Relaxed structures from a DFT study of B on C's site next to Si on C's site in C (Fd-3m)

They can include metastable forms and reference structures, such as a clean host or a free molecule. Learned potentials proposed many of the starting structures, and made any amorphous part.

A periodic cell (BC254Si, charge +1), relaxed in HSE06:
256
Lattice="-7.0907 7.0907 7.0907 7.0907 -7.0907 7.0907 7.0907 7.0907 -7.0907" pbc="T T T"
C 6.205 6.202 -6.2
C 7.091 5.317 -5.316
C 5.32 7.091 -5.316
C 6.204 4.431 -4.431
C 4.436 6.208 -4.432
C 3.551 3.548 -3.546
C 7.089 3.545 -3.545
C 5.319 5.319 -3.546
C 3.547 7.093 -3.547
C 2.667 2.661 -2.656
C 9.738 2.661 -2.656
C 4.434 4.431 -2.661
C 7.974 4.434 -2.659
C 6.204 6.205 -2.66
C 4.431 7.978 -2.662
C 3.551 1.772 -1.77
C 7.089 1.773 -1.773
C 1.778 3.547 -1.771
C 5.318 3.542 -1.776
C 8.855 3.55 -1.768
C 3.544 5.316 -1.778
C 7.087 5.319 -1.773
C 5.316 7.09 -1.777
C 3.542 8.862 -1.779
C 1.774 10.63 -1.772
C 10.611 1.787 -1.748
C 2.675 0.884 -0.87
C 6.204 0.887 -0.887
C 9.742 0.878 -0.879
C 0.9 2.659 -0.872
C 4.434 2.657 -0.887
C 7.974 2.659 -0.884
C 2.66 4.431 -0.887
C 6.202 4.425 -0.893
C 4.425 6.201 -0.897
C 2.643 7.975 -0.903
C 0.003 -0.004 0.007
C 3.554 0.001 0.008
C 7.091 0.002 -0.001
C 10.636 -0.003 0.005
C 1.781 1.77 0.01
C 5.319 1.772 0.001
C 8.859 1.775 0.004
C 0.002 3.544 0.005
C 3.544 3.539 -0.002
C 7.087 3.545 0.001
C 1.766 5.314 -0.003
C 5.311 5.303 -0.015
C 3.515 7.087 -0.031
C 1.762 8.861 -0.009
C -0.001 10.626 0.008
C 4.384 7.965 0.841
C 2.66 -0.885 0.889
C 6.205 -0.882 0.884
C 9.751 -0.884 0.888
C 0.888 0.885 0.891
C 4.436 0.886 0.891
C 7.975 0.886 0.888
C 11.522 0.886 0.889
C -0.887 2.659 0.889
C 2.66 2.655 0.891
C 6.204 2.657 0.887
C 9.747 2.659 0.889
C 0.883 4.429 0.888
C 4.425 4.421 0.883
C 7.974 4.432 0.889
C -0.887 6.205 0.888
C 2.646 6.197 0.88
C 6.191 6.185 0.867
C 0.882 7.976 0.884
C -0.887 9.745 0.891
C 2.644 9.75 0.872
C 0.884 11.52 0.889
C 5.182 7.007 1.689
C 3.518 8.862 1.747
C 3.546 -1.768 1.77
C 7.094 -1.766 1.769
C 10.645 -1.765 1.774
C 1.773 -0.001 1.775
C 5.32 0.002 1.774
C 8.864 0.002 1.772
C -0.001 1.77 1.775
C 3.547 1.771 1.775
C 7.09 1.773 1.773
C 10.636 1.773 1.774
C -1.774 3.545 1.774
C 1.765 3.536 1.774
C 5.316 3.541 1.772
C 8.862 3.545 1.776
C -0.003 5.317 1.772
C 3.515 5.287 1.769
C 7.084 5.317 1.779
C -1.774 7.091 1.773
C 1.765 7.087 1.769
C -0.002 8.861 1.774
C -1.771 10.634 1.775
C 1.767 10.635 1.77
C 4.384 6.158 2.648
C 6.206 -2.651 2.657
C 9.766 -2.643 2.657
C 0.885 -0.886 2.659
C 4.431 -0.884 2.659
C 7.979 -0.882 2.658
C -0.886 0.886 2.659
C 2.659 0.886 2.66
C 6.204 0.886 2.659
C 9.75 0.887 2.659
C -2.658 2.657 2.659
C 0.882 2.654 2.659
C 4.431 2.656 2.66
C 7.976 2.657 2.659
C -0.888 4.431 2.659
C 2.643 4.414 2.657
C 6.202 4.425 2.661
C -2.658 6.205 2.659
C 0.882 6.202 2.658
C -0.887 7.976 2.659
C 2.65 7.975 2.657
C -2.656 9.75 2.66
C 0.883 9.749 2.659
C 7.116 -3.519 3.544
C 1.768 -1.769 3.548
C 5.319 -1.768 3.544
C 8.872 -1.763 3.543
C -0.001 0 3.546
C 3.545 0.001 3.546
C 7.089 0.002 3.543
C -1.773 1.772 3.544
C 1.771 1.771 3.545
C 5.318 1.771 3.545
C 8.862 1.772 3.544
C -3.543 3.542 3.545
C -0.003 3.543 3.544
C 3.542 3.539 3.545
C 7.091 3.541 3.547
C -1.773 5.319 3.544
C 1.762 5.309 3.543
C 5.315 5.304 3.548
C -3.541 7.09 3.547
C -0.002 7.091 3.543
C 3.518 7.065 3.544
C -1.772 8.863 3.545
C 1.767 8.862 3.544
C 3.521 -3.522 3.56
C 6.281 -4.416 4.448
C 4.429 -2.649 4.434
C 7.991 -2.645 4.433
C 2.656 -0.884 4.432
C 6.204 -0.884 4.432
C 9.751 -0.882 4.428
C 0.885 0.886 4.43
C 4.433 0.886 4.43
C 7.972 0.886 4.427
C -0.888 2.659 4.429
C 2.659 2.656 4.43
C 6.203 2.656 4.432
C 9.75 2.657 4.429
C -2.658 4.431 4.429
C 0.882 4.43 4.428
C 4.429 4.423 4.434
C 7.98 4.421 4.438
C -4.421 6.201 4.438
C -0.887 6.208 4.427
C 2.644 6.19 4.433
C 4.415 7.9 4.448
C -2.656 7.978 4.432
C 0.883 7.977 4.432
C -0.887 9.748 4.43
C 6.215 6.158 4.479
C 7.116 -5.319 5.345
C 5.303 -3.522 5.342
C 3.54 -1.765 5.323
C 7.093 -1.768 5.317
C 1.771 0.002 5.318
C 5.317 0.001 5.318
C 8.855 0.001 5.309
C 0 1.774 5.314
C 3.548 1.772 5.315
C 7.088 1.771 5.316
C -1.772 3.548 5.312
C 1.774 3.546 5.312
C 5.318 3.539 5.321
C -3.54 5.316 5.319
C -0.001 5.325 5.309
C 3.543 5.312 5.32
C 7.094 5.287 5.348
C -5.288 7.087 5.348
C -1.771 7.093 5.316
C 1.767 7.088 5.317
C 5.319 7.065 5.345
C 6.206 -6.207 6.213
C 4.429 -4.43 6.215
C 2.656 -2.657 6.207
C 6.212 -2.652 6.212
C 0.884 -0.885 6.205
C 4.431 -0.884 6.207
C 7.974 -0.885 6.203
C -0.889 0.888 6.198
C 2.665 0.888 6.198
C 6.203 0.886 6.204
C -2.662 2.661 6.196
C 0.889 2.665 6.194
C 4.433 2.656 6.204
C 7.972 2.655 6.203
C -4.432 4.431 6.203
C -0.885 4.447 6.188
C 2.659 4.43 6.204
C 6.206 4.414 6.22
C -6.198 6.197 6.217
C -2.656 6.208 6.203
C 0.884 6.207 6.203
C 4.43 6.19 6.219
C 5.319 -5.32 7.096
C 3.54 -3.541 7.099
C 1.768 -1.769 7.095
C 5.315 -1.769 7.095
C -0.007 0.006 7.09
C 3.545 0.002 7.092
C 7.088 -0.001 7.09
C -1.776 1.775 7.077
C 1.787 1.779 7.076
C 5.318 1.771 7.092
C -3.547 3.547 7.085
C 3.55 3.546 7.089
C 0.003 3.575 7.06
C -5.315 5.314 7.097
C -1.771 5.327 7.082
C 1.776 5.324 7.087
C 5.32 5.309 7.101
C -0.875 2.705 7.931
C 4.431 -2.657 7.98
C 2.658 -0.885 7.979
C 0.905 0.899 7.958
C 4.432 0.886 7.978
C 2.669 2.665 7.974
C -2.66 4.446 7.963
C 0.893 4.444 7.97
C 4.435 4.43 7.981
C 0.083 1.908 8.78
C -1.772 3.572 8.838
C 3.545 -1.772 8.866
C 1.773 0.006 8.87
C 3.549 1.774 8.863
C 1.803 3.575 8.86
C -2.676 2.675 9.672
C 0.932 2.705 9.739
C -4.439 4.439 9.741
C 2.665 -2.666 9.752
C 0.905 -0.906 9.762
Si -0.917 0.916 9.78
C 2.665 0.888 9.752
C 1.787 -1.788 10.643
C 1.786 1.775 10.639
C 0.083 -0.084 10.772
B -2.024 2.023 10.887
C 0.932 0.875 11.569

A periodic cell (BC254Si, net moment 1 μB), relaxed in HSE06:
256
Lattice="-7.0907 7.0907 7.0907 7.0907 -7.0907 7.0907 7.0907 7.0907 -7.0907" pbc="T T T"
C 6.203 6.202 -6.202
C 7.088 5.319 -5.316
C 5.318 7.091 -5.317
C 6.202 4.431 -4.431
C 4.432 6.204 -4.432
C 7.086 3.546 -3.543
C 5.317 5.317 -3.546
C 3.547 7.092 -3.546
C 2.661 2.659 -2.659
C 6.201 2.658 -2.659
C 4.431 4.428 -2.663
C 7.966 4.436 -2.653
C 2.663 6.205 -2.662
C 6.202 6.205 -2.66
C 4.432 7.977 -2.661
C 2.659 9.749 -2.66
C 9.71 2.669 -2.617
C 3.546 1.773 -1.772
C 7.085 1.773 -1.77
C 10.618 1.768 -1.75
C 1.778 3.546 -1.771
C 5.316 3.543 -1.774
C 3.546 5.311 -1.78
C 7.085 5.319 -1.771
C 5.317 7.088 -1.777
C 3.544 8.862 -1.777
C 8.835 3.547 -1.745
C 2.661 0.887 -0.884
C 6.202 0.888 -0.887
C 9.738 0.886 -0.873
C 0.9 2.661 -0.872
C 4.431 2.658 -0.886
C 7.961 2.66 -0.871
C 2.661 4.429 -0.887
C 6.201 4.428 -0.887
C 4.43 6.189 -0.901
C 2.655 7.971 -0.897
C 0.001 -0.002 0.005
C 3.547 0.002 -0.001
C 7.092 0.005 -0.001
C 10.635 -0.002 0.006
C 1.78 1.773 0.008
C 5.317 1.773 0.001
C 8.855 1.773 0.009
C 0.001 3.546 0.006
C 3.546 3.543 0.001
C 7.082 3.544 0.007
C 1.77 5.312 -0.002
C 5.317 5.309 -0.007
C 3.544 7.064 -0.027
C 1.751 8.86 -0.021
C 4.421 7.935 0.847
C 2.659 -0.885 0.887
C 6.209 -0.876 0.883
C 9.752 -0.885 0.889
C 0.888 0.887 0.889
C 4.432 0.888 0.887
C 7.975 0.889 0.891
C 11.522 0.886 0.889
C -0.887 2.659 0.889
C 2.662 2.658 0.89
C 6.2 2.659 0.891
C 9.748 2.659 0.89
C 0.884 4.429 0.889
C 4.431 4.428 0.885
C 7.975 4.429 0.889
C -0.89 6.205 0.891
C 2.653 6.193 0.881
C 6.204 6.191 0.876
C 0.875 7.971 0.883
C -0.888 9.749 0.887
C 2.63 9.736 0.858
C 0.884 11.522 0.887
C 3.446 8.742 1.675
C 3.547 -1.767 1.776
C 10.638 -1.773 1.774
C 7.117 -1.745 1.772
C 1.771 0.002 1.775
C 5.319 0.004 1.772
C 8.87 0.008 1.774
C -0.001 1.773 1.774
C 3.547 1.773 1.775
C 7.089 1.774 1.775
C 10.637 1.774 1.775
C -1.775 3.544 1.775
C 1.772 3.543 1.774
C 5.316 3.544 1.774
C 8.863 3.544 1.775
C -0.008 5.311 1.774
C 3.543 5.312 1.771
C 7.092 5.312 1.772
C -1.774 7.092 1.775
C 1.745 7.064 1.772
C 5.322 7.068 1.755
C -0.005 8.862 1.772
C -1.774 10.634 1.775
C 1.766 10.633 1.776
C 6.246 -2.62 2.649
C 2.619 7.935 2.649
C 9.753 -2.658 2.659
C 2.63 -2.631 2.673
C 0.876 -0.876 2.661
C 4.433 -0.881 2.661
C 7.992 -0.871 2.658
C -0.889 0.888 2.659
C 2.659 0.888 2.66
C 6.204 0.889 2.66
C 9.753 0.89 2.659
C -2.659 2.659 2.66
C 0.886 2.658 2.659
C 4.432 2.659 2.66
C 7.976 2.659 2.66
C -0.891 4.428 2.659
C 2.657 4.428 2.659
C 6.204 4.429 2.66
C -2.66 6.204 2.66
C 0.871 6.189 2.658
C 4.43 6.198 2.658
C -0.889 7.977 2.66
C -2.659 9.749 2.66
C 0.88 9.748 2.661
C 1.751 -1.752 3.549
C 5.319 -1.762 3.547
C 8.872 -1.765 3.545
C -0.006 0.005 3.545
C 3.544 0.004 3.547
C 7.093 0.005 3.545
C -1.774 1.773 3.545
C 1.773 1.773 3.545
C 5.317 1.774 3.545
C 8.864 1.774 3.545
C -3.544 3.544 3.545
C -0.002 3.543 3.544
C 3.546 3.544 3.544
C 7.09 3.544 3.546
C -1.774 5.317 3.545
C 1.765 5.309 3.545
C 5.318 5.314 3.546
C -3.545 7.091 3.546
C -0.005 7.088 3.545
C -1.774 8.864 3.545
C 1.761 8.861 3.547
C -3.544 10.635 3.544
C 7.112 -3.528 3.55
C 3.527 7.068 3.55
C 3.446 -3.447 3.667
C 7.99 -2.648 4.432
C 2.655 -0.876 4.438
C 6.206 -0.881 4.434
C 0.885 0.888 4.43
C 4.432 0.889 4.432
C 7.976 0.888 4.43
C -0.887 2.658 4.429
C 2.663 2.659 4.428
C 6.202 2.659 4.43
C -2.659 4.431 4.43
C 0.885 4.427 4.429
C 4.431 4.429 4.432
C 7.978 4.429 4.432
C -4.43 6.202 4.432
C -0.888 6.205 4.43
C 2.648 6.191 4.432
C 6.206 6.197 4.434
C -2.659 7.979 4.43
C 0.88 7.975 4.434
C 6.245 -4.383 4.473
C 4.421 -2.62 4.474
C 4.382 7.935 4.473
C 7.115 -5.315 5.343
C 5.322 -3.528 5.34
C 7.092 -1.769 5.32
C 3.544 -1.745 5.345
C 1.771 0.005 5.32
C 5.317 0.005 5.321
C 8.861 -0.001 5.313
C 0.002 1.773 5.313
C 3.547 1.774 5.317
C 7.085 1.773 5.313
C -1.771 3.546 5.314
C 1.779 3.544 5.31
C 5.318 3.544 5.318
C 8.862 3.543 5.316
C -3.544 5.319 5.316
C 0.001 5.319 5.313
C 3.544 5.312 5.32
C 7.092 5.314 5.32
C -5.314 7.089 5.32
C -1.774 7.096 5.313
C 1.768 7.089 5.32
C 5.314 7.066 5.343
C 6.206 -6.206 6.212
C 4.43 -4.431 6.211
C 2.653 -2.654 6.216
C 6.204 -2.648 6.218
C 0.885 -0.886 6.204
C 4.43 -0.871 6.22
C 7.976 -0.886 6.204
C -0.885 0.884 6.199
C 2.663 0.889 6.204
C 6.202 0.888 6.204
C -2.658 2.658 6.199
C 0.901 2.66 6.19
C 4.432 2.659 6.205
C 7.966 2.657 6.194
C -4.432 4.431 6.203
C -0.881 4.436 6.194
C 2.661 4.429 6.203
C 6.203 4.429 6.207
C -6.204 6.203 6.206
C -2.657 6.215 6.194
C 0.885 6.205 6.204
C 4.43 6.19 6.219
C 5.318 -5.318 7.095
C 3.543 -3.544 7.097
C 1.77 -1.77 7.097
C 5.317 -1.765 7.1
C 0.001 -0.002 7.087
C 3.546 0.008 7.098
C 7.085 -0.001 7.09
C -1.771 1.771 7.08
C 1.781 1.773 7.084
C 5.317 1.774 7.092
C -3.543 3.543 7.085
C 0.027 3.547 7.063
C 3.547 3.544 7.091
C 7.088 3.543 7.09
C -5.317 5.316 7.093
C -1.77 5.339 7.07
C 1.778 5.32 7.089
C 5.317 5.31 7.099
C -0.845 2.669 7.938
C -2.646 4.46 7.949
C 4.431 -2.658 7.981
C 2.661 -0.885 7.98
C 0.899 0.886 7.966
C 4.431 0.89 7.981
C 2.662 2.659 7.976
C 0.898 4.437 7.972
C 4.432 4.428 7.981
C 0.022 1.768 8.846
C -1.652 3.644 8.765
C 3.546 -1.773 8.866
C 1.778 -0.002 8.863
C 3.546 1.774 8.865
C 1.778 3.547 8.862
C 0.9 -0.901 9.748
C -0.845 0.845 9.701
C 0.892 2.66 9.749
C 2.662 -2.663 9.751
C 2.661 0.886 9.75
Si -2.65 2.649 9.76
C 1.78 -1.78 10.636
C 0.024 -0.025 10.633
C 1.776 1.773 10.636
B -1.595 1.595 10.814
C 0.894 0.885 11.524

A periodic cell (BC254Si, charge -1), relaxed in HSE06:
256
Lattice="-7.0907 7.0907 7.0907 7.0907 -7.0907 7.0907 7.0907 7.0907 -7.0907" pbc="T T T"
C 6.203 6.202 -6.201
C 7.086 5.32 -5.316
C 5.317 7.091 -5.317
C 6.202 4.432 -4.431
C 4.431 6.204 -4.431
C 7.086 3.547 -3.544
C 5.316 5.318 -3.546
C 3.547 7.092 -3.546
C 2.66 2.658 -2.658
C 6.202 2.659 -2.659
C 4.431 4.428 -2.662
C 7.966 4.437 -2.654
C 2.662 6.205 -2.662
C 6.201 6.206 -2.659
C 4.431 7.977 -2.661
C 9.717 2.671 -2.626
C 3.546 1.773 -1.773
C 7.087 1.774 -1.771
C 10.629 1.763 -1.757
C 1.778 3.545 -1.769
C 5.317 3.543 -1.774
C 3.546 5.312 -1.779
C 7.085 5.32 -1.771
C 5.316 7.089 -1.776
C 3.544 8.862 -1.777
C 8.839 3.545 -1.749
C 2.662 0.887 -0.884
C 6.203 0.889 -0.888
C 9.743 0.887 -0.876
C 0.906 2.655 -0.866
C 4.431 2.659 -0.886
C 7.964 2.661 -0.873
C 2.661 4.429 -0.887
C 6.201 4.429 -0.886
C 4.43 6.191 -0.899
C 2.653 7.972 -0.897
C 0.001 -0.001 0.005
C 3.546 0.004 -0.002
C 7.092 0.005 -0.002
C 10.636 -0.004 0.006
C 1.784 1.774 0.012
C 5.317 1.774 0
C 8.858 1.772 0.007
C 0.003 3.545 0.006
C 3.547 3.544 0.002
C 7.084 3.544 0.006
C 1.771 5.313 -0.001
C 5.318 5.311 -0.005
C 3.545 7.068 -0.023
C 1.744 8.864 -0.028
C 2.62 9.736 0.848
C 2.658 -0.882 0.886
C 6.208 -0.876 0.881
C 9.752 -0.885 0.889
C 0.888 0.887 0.89
C 4.432 0.888 0.887
C 7.976 0.889 0.89
C 11.523 0.886 0.888
C -0.886 2.658 0.888
C 2.665 2.658 0.893
C 6.201 2.659 0.89
C 9.749 2.659 0.889
C 0.885 4.429 0.889
C 4.431 4.429 0.886
C 7.976 4.429 0.889
C -0.89 6.205 0.89
C 2.655 6.195 0.883
C 6.203 6.194 0.88
C 4.419 7.945 0.855
C 0.875 7.972 0.881
C 0.881 11.523 0.886
C 3.431 8.764 1.659
C 3.543 -1.762 1.771
C 10.637 -1.774 1.775
C 7.113 -1.749 1.773
C 1.77 0.004 1.774
C 5.319 0.004 1.772
C 8.869 0.006 1.774
C -0.001 1.773 1.774
C 3.548 1.774 1.776
C 7.089 1.773 1.775
C 10.637 1.773 1.774
C -1.774 3.544 1.774
C 1.774 3.544 1.775
C 5.317 3.544 1.775
C 8.864 3.543 1.774
C -0.007 5.312 1.774
C 3.545 5.315 1.773
C 7.094 5.312 1.773
C -1.774 7.092 1.775
C 1.749 7.068 1.773
C 5.327 7.076 1.766
C -0.005 8.862 1.772
C -1.775 10.633 1.776
C 1.761 10.638 1.771
C 6.236 -2.627 2.647
C 2.627 7.945 2.647
C 9.752 -2.659 2.659
C 2.62 -2.62 2.672
C 0.871 -0.872 2.662
C 4.431 -0.881 2.659
C 7.99 -0.874 2.658
C -0.89 0.89 2.66
C 2.659 0.888 2.66
C 6.204 0.888 2.659
C 9.753 0.89 2.659
C -2.659 2.658 2.659
C 0.886 2.659 2.659
C 4.432 2.659 2.66
C 7.977 2.659 2.659
C -0.89 4.428 2.659
C 2.658 4.429 2.659
C 6.204 4.43 2.66
C -2.659 6.204 2.659
C 0.873 6.191 2.658
C 4.432 6.201 2.66
C -0.889 7.977 2.659
C -2.659 9.749 2.66
C 0.88 9.75 2.659
C 5.318 -1.765 3.546
C 8.87 -1.767 3.546
C 1.744 -1.745 3.545
C -0.009 0.008 3.545
C 3.544 0.004 3.547
C 7.092 0.003 3.544
C -1.774 1.774 3.545
C 1.773 1.774 3.545
C 5.316 1.774 3.544
C 8.863 1.773 3.544
C -3.543 3.542 3.544
C -0.002 3.543 3.545
C 3.547 3.544 3.545
C 7.09 3.544 3.545
C -1.774 5.318 3.544
C 1.767 5.311 3.546
C 5.319 5.315 3.547
C -3.545 7.091 3.545
C -0.004 7.089 3.544
C -1.774 8.864 3.544
C 1.764 8.863 3.546
C -3.545 10.634 3.545
C 7.105 -3.539 3.555
C 3.431 -3.431 3.644
C 3.539 7.076 3.555
C 7.987 -2.652 4.431
C 2.653 -0.876 4.436
C 6.204 -0.883 4.432
C 0.884 0.889 4.431
C 4.431 0.888 4.432
C 7.975 0.887 4.429
C -0.887 2.659 4.43
C 2.662 2.659 4.429
C 6.2 2.658 4.428
C 9.749 2.658 4.43
C -2.659 4.432 4.43
C 0.886 4.429 4.429
C 4.432 4.43 4.432
C 7.979 4.428 4.431
C -4.429 6.202 4.431
C -0.887 6.206 4.429
C 2.652 6.194 4.431
C 6.208 6.195 4.436
C -2.659 7.981 4.428
C 0.883 7.977 4.432
C 6.261 -4.415 4.489
C 4.419 -2.627 4.464
C 4.414 7.92 4.489
C 7.121 -5.309 5.349
C 5.327 -3.539 5.333
C 7.091 -1.772 5.319
C 3.545 -1.749 5.341
C 1.77 0.005 5.32
C 5.316 0.003 5.32
C 8.861 -0.002 5.313
C 0.001 1.774 5.315
C 3.547 1.773 5.317
C 7.082 1.773 5.31
C -1.772 3.547 5.314
C 1.778 3.544 5.312
C 5.317 3.544 5.318
C 8.86 3.544 5.314
C -3.544 5.32 5.314
C 0.001 5.32 5.313
C 3.545 5.312 5.322
C 7.092 5.313 5.32
C -5.314 7.089 5.32
C -1.774 7.099 5.31
C 1.771 7.09 5.319
C 5.309 7.06 5.349
C 6.208 -6.209 6.213
C 4.432 -4.433 6.208
C 2.655 -2.655 6.214
C 6.203 -2.652 6.215
C 0.885 -0.885 6.205
C 4.43 -0.874 6.218
C 7.975 -0.887 6.203
C -0.886 0.886 6.202
C 2.662 0.889 6.204
C 6.201 0.887 6.203
C -2.66 2.659 6.199
C 0.899 2.661 6.192
C 4.431 2.659 6.205
C 7.962 2.656 6.19
C -4.433 4.432 6.2
C -0.882 4.437 6.194
C 2.661 4.429 6.204
C 6.203 4.428 6.207
C -6.204 6.203 6.206
C -2.657 6.219 6.19
C 0.887 6.206 6.203
C 4.435 6.184 6.225
C 5.319 -5.32 7.094
C 3.545 -3.546 7.094
C 1.771 -1.771 7.096
C 5.318 -1.767 7.098
C 0 -0.001 7.09
C 3.546 0.006 7.097
C 7.085 -0.002 7.089
C -1.773 1.773 7.083
C 1.779 1.772 7.086
C 5.316 1.773 7.091
C -3.548 3.547 7.08
C 0.023 3.545 7.067
C 3.546 3.543 7.092
C 7.086 3.544 7.088
C -5.319 5.318 7.091
C -1.774 5.346 7.063
C 1.777 5.319 7.089
C 5.316 5.306 7.102
C -0.854 2.671 7.945
C -2.646 4.47 7.939
C 4.431 -2.659 7.979
C 2.661 -0.885 7.98
C 0.896 0.887 7.971
C 4.431 0.89 7.981
C 2.661 2.659 7.977
C 6.202 2.658 7.977
C 0.895 4.435 7.973
C 4.432 4.426 7.983
C -1.674 3.66 8.749
C 3.547 -1.774 8.865
C 1.778 -0.004 8.864
C 0.015 1.763 8.857
C 3.546 1.773 8.865
C 1.775 3.545 8.864
C -0.83 0.829 9.733
C 2.665 -2.665 9.751
C 0.906 -0.907 9.754
C 2.66 0.886 9.75
Si -2.652 2.652 9.757
C 0.889 2.658 9.751
C 1.784 -1.784 10.634
C 0.03 -0.031 10.627
C 1.775 1.771 10.638
B -1.644 1.644 10.765
C 0.895 0.882 11.527
